Relaxed structures from a DFT study of amorphous Ti37Al27C36

They can include metastable forms and reference structures, such as a clean host or a free molecule. Learned potentials proposed many of the starting structures, and made any amorphous part.

A host's cell (Al30C40Ti40), relaxed in r2SCAN with forces of up to 0.26 eV/Å left:
110
Lattice="11.2547 -0.2421 0.0529 -0.2423 11.3193 0.2202 0.0517 0.2274 10.7646" pbc="T T T"
Ti 7.4 0.011 0.137
Ti 10.596 7.907 0.222
C 7.928 5.775 0.54
C 9.236 1.577 0.559
C 9.372 6.009 0.572
Ti 9.883 10.761 0.746
Ti -0.018 2.457 0.778
Ti 8.706 3.821 0.779
Al 3.913 6.455 0.824
Al 3.239 1.737 0.859
Al 11.095 5.012 0.888
Ti 5.755 8.634 1.084
C 8.799 8.982 1.084
Ti 6.175 2.193 1.215
Al 1.399 10.944 1.396
Al 3.027 8.821 1.587
C 5.858 10.537 1.782
Al 2.033 4.084 1.888
C 0.107 0.712 1.985
Ti 6.278 5.412 2.005
Al 1.476 6.829 2.106
Ti 8.49 7.123 2.091
C 6.628 0.378 2.234
C 7.496 3.378 2.342
C 9.625 9.052 2.258
C 6.626 7.65 2.725
Ti 4.097 10.978 2.834
Ti 8.782 1.363 2.924
Ti 7.542 9.769 2.854
C 10.914 1.332 3.069
Ti 4.225 3.082 3.09
C 6.311 3.4 3.143
Ti 1.78 1.44 3.391
Al 3.682 5.686 3.5
Al 10.73 7.802 3.474
Al 4.821 8.036 3.507
Al 10.994 5.039 3.613
Ti 10.296 10.485 3.739
C 9.366 6.353 3.835
C 3.987 1.224 3.918
Ti 8.458 4.273 3.968
Al 1.704 9.868 4.081
Ti 6.323 1.321 4.188
C 3.188 0.159 4.5
C 8.335 10.831 4.499
Ti 7.088 6.919 4.671
C 8.584 2.33 4.837
Al 1.928 4.12 4.826
Ti 10.765 2.34 4.877
C 3.878 4.269 4.996
Ti 5.887 4.34 5.007
Al 1.518 7.058 5.162
C 1.559 2.238 5.306
C 8.781 9.754 5.334
C 5.332 8.254 5.396
Ti 3.965 9.842 5.617
Ti 6.628 9.866 5.614
C 7.697 5.152 5.724
Ti 3.591 2.099 5.758
Al 9.391 6.391 5.848
Al 10.845 9.032 5.92
Ti 4.246 6.65 6.02
C 6.046 0.316 6.135
Ti 1.549 0.259 6.151
Ti 8.752 0.645 6.159
Al 11.152 4.719 6.347
C 6.281 7.805 6.393
Al 6.195 2.269 6.671
C 10.617 1.376 6.799
Ti 8.575 3.577 6.762
Al 2.142 8.675 7.149
C 5.191 10.542 7.136
Ti 1.145 2.785 7.337
Al 4.364 4.261 7.322
Ti 8.449 8.629 7.259
Ti 6.749 5.922 7.411
Al 2.023 5.621 7.524
C 2.849 1.3 7.604
C 0.109 0.901 7.678
C 7.843 1.861 7.712
Ti 11.133 7.169 7.831
Al 3.397 10.808 8.076
Ti 6.804 0.043 8.27
Ti 5.607 8.656 8.292
C 8.514 10.454 8.262
C 7.88 4.663 8.507
C 7.314 7.527 8.74
Ti 10.584 10.111 8.761
Al 4.16 2.093 8.92
Al 4.049 6.511 8.864
Ti 9.671 1.786 9.036
C 9.009 4.076 9.033
Al 10.973 4.396 9.021
C 9.879 8.173 9.061
Ti 6.938 2.85 9.235
Ti 1.533 0.963 9.283
Ti 8.925 6.319 9.308
C 0.479 2.828 9.465
C 8.78 11.065 9.543
C 5.722 1.271 9.887
Al 2.144 3.895 9.908
Ti 8.052 9.116 9.943
Al 1.968 9.416 9.879
Al 1.615 6.704 9.97
C 6.11 9.876 10.003
Al 6.369 6.519 10.194
C 0.383 10.461 10.546
C 8.098 2.24 10.742
Ti 4.408 10.988 10.707
Al 4.672 4.29 10.757

A host's cell (Al30C40Ti40), relaxed in r2SCAN with forces of up to 0.24 eV/Å left:
110
Lattice="11.3664 -0.0949 0.0507 -0.0929 10.8277 -0.1301 0.0489 -0.1298 11.0507" pbc="T T T"
Al 0.116 8.779 -0.06
Al 2.329 10.41 -0.051
Al 2.722 7.561 -0.041
Al 8.435 9.058 0.092
Al 6.534 0.859 0.246
C 10.267 1.793 0.176
Al 9.633 6.657 0.316
Al 9.378 3.875 0.356
Al 2.185 2.337 0.528
Ti 6.846 3.775 0.968
Al 4.794 8.903 1.084
C 5.47 2.276 1.243
Al 8.763 1.387 1.516
Ti 7.002 6.996 1.592
C 5.55 5.251 1.729
Ti 0.642 6.741 1.71
Ti 11.155 0.004 1.881
Ti 4.345 0.623 1.884
Ti 11.109 2.857 2.026
C 0.207 8.907 1.999
Ti 4.278 3.542 2.221
Ti 2.292 9.069 2.256
Ti 6.986 10.004 2.338
Ti 3.977 6.577 2.453
Al 1.977 4.572 2.595
C 5.907 8.275 2.644
Ti 9.625 8.5 2.649
C 9.137 10.566 2.558
C 0.045 4.908 2.795
Al 2.177 1.682 2.905
Al 6.405 2.184 3.151
Al 9.036 5.996 3.18
C 1.924 7.126 3.249
C 0.247 1.476 3.343
Al 8.639 3.409 3.315
C 5.789 0.382 3.467
C 2.95 10.73 3.457
Ti 6.211 5.1 3.691
C 10.387 4.36 3.772
C 8.545 9.988 3.799
Ti 4.658 9.521 4.003
Al 0.488 8.511 4.067
C 5.093 3.389 4.224
Ti 9.747 0.957 4.428
C 4.697 6.503 4.385
C 10.111 7.298 4.394
C 2.52 9.702 4.418
Ti 0.668 5.99 4.524
Ti 0.701 3.144 4.599
Ti 7.075 7.734 4.563
Ti 4.269 1.474 4.674
Ti 1.064 0.24 4.847
C 8.071 2.193 4.844
Ti 3.366 4.477 4.954
Ti 2.935 7.606 5.011
Ti 6.988 0.078 5.218
C 5.013 7.719 5.187
C 10.606 4.42 5.312
C 7.366 5.699 5.641
Ti 9.574 9.102 5.577
Ti 6.622 3.43 5.733
C 2.159 1.746 5.808
C 5.028 -0.069 6.056
C 2.042 5.98 6.08
Ti 9.599 6.074 6.059
C 10.741 0.099 6.211
C 8.009 1.61 6.208
C 2.017 3.114 6.243
C 7.456 8.988 6.225
Ti 5.299 5.99 6.348
Ti 9.346 3.221 6.516
C 3.274 5.642 6.67
Ti 5.42 8.898 6.823
Ti 3.2 0.119 6.945
C 7.848 4.922 6.877
Al 0.761 7.516 6.929
Ti 0.584 4.669 7.128
Ti 0.425 1.796 7.154
Al 5.586 1.522 7.294
Al 9.122 0.399 7.35
Ti 7.577 7.153 7.375
C 8.352 9.227 7.383
Al 0.345 10.005 7.452
Ti 3.238 3.462 7.927
C 10.779 6.313 7.891
C 5.647 6.908 8.149
C 10.557 3.179 8.181
C 3.998 1.427 8.523
Ti 3.608 6.19 8.641
Ti 9.829 8.127 8.63
Al 2.574 8.836 8.634
Ti 6.392 4.544 8.72
Ti 9.393 4.951 8.764
C 1.781 4.725 8.931
Al 7.48 10.035 9.041
Al 2.115 1.169 9.178
Al 9.315 2.006 9.357
Al 4.587 10.639 9.397
C 4.431 4.449 9.508
Ti 0.617 6.283 9.576
Al 5.314 8.152 9.653
Ti 0.412 3.414 9.81
C 8.029 3.518 9.906
C 6.803 2.883 9.97
Al 7.55 6.666 9.965
Al 11.026 0.059 10.08
Ti 4.849 2.527 10.225
C 10.765 4.955 10.694
Al 2.75 4.618 10.777
Al 5.164 5.737 10.952

A host's cell (Al30C40Ti40), relaxed in r2SCAN with forces of up to 0.24 eV/Å left:
110
Lattice="11.214 0.073 0.1492 0.0726 11.2278 -0.1066 0.1483 -0.1068 10.874" pbc="T T T"
Ti 7.624 7.639 0.049
Ti 5.52 3.828 0.408
C 1.859 7.347 0.379
Al 9.439 1.187 0.542
C 2.754 1.416 0.494
C 5.7 1.573 0.518
Ti 10.729 3.663 0.641
Ti 0.123 6.413 0.557
C 2.938 8.183 0.678
Ti 2.887 10.427 0.679
C 0.617 10.009 0.866
Ti 5.91 10.525 0.913
C 1.335 4.457 1.069
Ti 9.934 9.018 1.18
Al 7.932 4.652 1.305
C 6.114 8.332 1.392
C 11.061 1.776 1.583
Ti 3.08 5.881 1.599
Al 7.215 2.07 1.732
Ti 4.326 1.649 2.039
C 4.032 3.792 1.963
Ti 1.624 2.452 2.094
Al 5.9 6.425 2.062
Ti 1.321 8.478 2.172
C 4.482 10.71 2.24
Ti 4.217 8.603 2.448
C 9.591 4.534 2.462
Al 8.559 10.959 2.48
Ti 0.271 11.163 2.474
C 10.874 7.42 2.604
Al 9.046 6.618 2.751
C 2.279 0.583 2.861
Ti 9.705 2.46 2.991
Ti 0.39 5.044 3.009
C 3.253 10.683 3.02
Al 5.912 3.965 3.315
C 2.599 7.331 3.433
Ti 6.97 8.7 3.479
C 2.278 5.942 3.768
Ti 3.32 3.983 3.896
Al 10.119 9.084 3.853
C 0.823 9.533 3.976
C 4.931 1.886 4.106
C 1.16 3.375 4.072
C 7.356 10.809 4.053
Ti 5.303 10.813 4.315
Ti 4.279 6.63 4.367
C 4.947 8.71 4.354
Ti 7.168 1.741 4.539
Ti 9.02 4.548 4.618
Ti 2.912 1.234 4.694
Ti 0.759 7.418 4.741
Al 7.001 6.303 4.75
Ti 2.851 9.287 4.798
Al 9.528 0.47 4.902
C 9.218 2.429 5.027
C 1.91 3.007 5.232
C 10.492 5.871 5.167
Al 0.791 10.998 5.273
Ti 1.26 4.983 5.634
C 7.468 8.069 5.574
Al 4.996 2.639 5.902
Al 9.35 7.446 5.866
Ti 7.835 10.055 5.948
Ti 11.229 2.446 6.079
Ti 5.538 8.377 6.316
Al 7.01 4.394 6.628
C 5.955 10.419 6.648
Al 4.302 5.097 6.676
Al 2.807 7.153 6.67
Al 4.039 11.155 6.771
Al 8.622 2.201 6.914
Al 1.006 9.012 7.014
Al 9.82 4.934 7.096
Ti 2.651 2.913 7.159
Al 6.404 1.008 7.389
Al 10.06 10.917 7.4
C 2.281 5.02 7.554
Al 0.445 6.656 7.679
C 0.772 2.267 7.797
Ti 1.505 0.26 7.883
Al 8.558 8.414 8.217
C 1.978 7.781 8.388
C 5.346 7.936 8.464
Al 5.041 3.278 8.595
Ti 3.442 9.195 8.621
Ti 0.633 4.196 8.655
Ti 6.222 9.95 8.727
Al 10.238 1.946 8.978
C 1.508 2.146 9.011
Al 7.82 3.623 9.122
Ti 6.084 5.861 9.056
C 6.657 7.893 9.103
Ti 2.699 6.12 9.491
C 2.119 10.469 9.474
Al 9.555 5.584 9.762
Ti 4.307 0.842 9.905
Al 7.15 1.248 9.904
C 4.338 4.685 9.859
C 9.68 8.66 9.918
Ti 0.88 8.739 9.971
C 4.77 10.101 10.221
C 7.639 5.244 10.331
Al 8.555 10.253 10.253
Ti 2.791 3.203 10.462
C 1.309 4.669 10.526
C 10.161 7.456 10.463
Ti 1.05 0.699 10.636
C 4.636 5.831 10.633
Ti 4.987 7.972 10.621

A host's cell (Al30C40Ti40), relaxed in r2SCAN with forces of up to 0.20 eV/Å left:
110
Lattice="11.2865 0.076 -0.1078 0.0751 11.1127 0.0638 -0.1044 0.0649 10.8659" pbc="T T T"
C 1.597 0.376 0.037
C 4.694 4.986 0.008
Ti 2.193 9.223 0.101
Ti 1.391 2.56 0.166
C 1.153 4.685 0.241
Ti 6.795 4.979 0.375
C 6.531 9.548 0.378
Al 3.459 6.596 0.62
Ti 9.341 1.395 0.658
Ti 10.361 4.479 0.733
C 10.046 10.585 0.707
Ti 6.459 0.453 0.753
Ti 10.736 8.582 0.99
Al 3.369 0.597 1.111
C 1.415 7.479 1.135
Al 7.61 8.421 1.604
C 6.721 6.577 1.686
Ti 4.565 9.12 1.87
C 10.239 2.925 2.03
Ti 0.675 10.901 1.996
Al 3.173 3.127 2.055
C 2.717 10.089 2.121
C 8.059 1.139 2.245
Ti 1.435 5.719 2.173
Al 8.669 6.031 2.16
Al 8.021 3.222 2.297
Ti 5.286 4.92 2.533
C 3.597 6.185 2.518
Ti 9.087 10.324 2.611
Al 0.817 2.761 2.915
C 11.005 9.222 2.926
Ti 1.815 8.424 3.049
Al 5.077 1.718 3.053
C 4.004 7.49 3.12
Ti 9.968 1.523 3.607
C 0.689 0.769 3.693
Ti 6.307 7.28 3.658
Ti 10.107 4.411 3.849
Al 10.647 7.496 3.876
C 8.937 6.385 4.095
C 1.235 6.555 4.114
Ti 2.753 11.115 4.064
Ti 7.474 1.325 4.23
Al 5.922 10.241 4.16
C 8.643 3.057 4.459
Ti 3.51 5.952 4.546
Al 3.194 3.04 4.624
C 5.731 5.498 4.579
C 9.018 10.808 4.601
Ti 11.158 10.111 4.766
Ti 4.044 8.589 4.976
C 2.005 9.382 5.03
Al 1.148 4.771 5.064
Ti 7.658 4.948 5.102
C 6.251 8.487 5.313
Al 0.762 1.701 5.411
Ti 8.347 8.714 5.4
C 4.482 10.486 5.662
C 2.665 1.486 5.819
Al 5.225 4.046 5.854
Ti 1.448 7.619 5.943
C 10.523 8.234 5.871
Ti 4.813 1.275 6.032
C 10.732 4.769 5.999
Al 9.682 6.42 6.019
C 3.607 7.119 6.336
Al 8.622 0.135 6.41
Ti 9.86 2.913 6.377
Ti 5.741 6.779 6.448
C 7.866 6.335 6.766
Ti 2.684 10.507 6.779
Al 7.173 2.626 6.905
Ti 6.061 9.719 6.971
C 2.925 1.477 7.233
Al 2.956 5.395 7.151
Al 11.187 0.469 7.354
C 8.14 9.574 7.44
Ti 10.108 9.122 7.741
Al 0.182 5.14 7.898
Al 1.377 2.725 8.102
Al 4.07 2.992 8.07
Al 7.573 7.741 8.198
Ti 8.218 4.937 8.258
C 1.641 6.489 8.367
Ti 3.683 7.755 8.393
C 5.653 8.259 8.4
Al 1.352 8.662 8.361
Al 9.063 1.324 8.627
Al 5.972 0.983 8.769
C 2.952 9.748 8.8
Al 5.359 5.186 8.904
Ti 2.771 0.734 9.278
Al 10.373 3.356 9.286
C 10.075 5.4 9.325
C 7.16 6.057 9.55
C 2.743 2.83 9.67
Ti 2.641 4.822 9.727
C 10.138 8.309 9.812
C 0.102 8.893 9.8
Ti 4.859 9.895 9.77
C 7.7 0.895 10.002
Al 7.34 2.88 9.996
Al 11.198 11.004 10.027
Ti 0.517 6.629 10.21
Ti 8.349 9.914 10.207
C 4.631 0.751 10.379
Ti 8.917 6.825 10.351
Ti 5.958 7.626 10.488
Ti 4.527 2.877 10.723
C 4.019 8.338 10.862
